Relaxed structures from a DFT study of the gas-phase oxidative addition Rh(Me-amd)(CO) + SiH4 → RhH(Me-amd)(SiH3)(CO); Me-amd: N,N'-dimethylacetamidinate

They can include metastable forms and fragments. Learned potentials proposed many of the starting structures.

A free molecule (5 C, 13 H, 2 N, 1 O, 1 Rh and 1 Si atoms, singlet), relaxed in ωB97X-D3(BJ):
23
pbc="F F F"
Rh 1.277 -0.27 0.311
C -1.078 0.521 2.52
H -2.131 0.229 2.677
H -1.005 1.619 2.631
H -0.49 0.064 3.328
N -0.574 0.042 1.251
C -1.09 0.4 0.081
C -2.306 1.262 -0.112
H -2.957 0.831 -0.886
H -2.88 1.374 0.817
H -2 2.263 -0.457
N -0.354 -0.064 -0.931
C -0.536 0.394 -2.29
H -1.554 0.177 -2.657
H -0.352 1.478 -2.41
H 0.17 -0.14 -2.941
C 2.564 -0.425 1.65
O 3.364 -0.527 2.459
H 2.444 -0.042 -0.726
Si 2.25 -1.955 -0.889
H 2.006 -1.869 -2.355
H 1.53 -3.161 -0.385
H 3.704 -2.201 -0.688
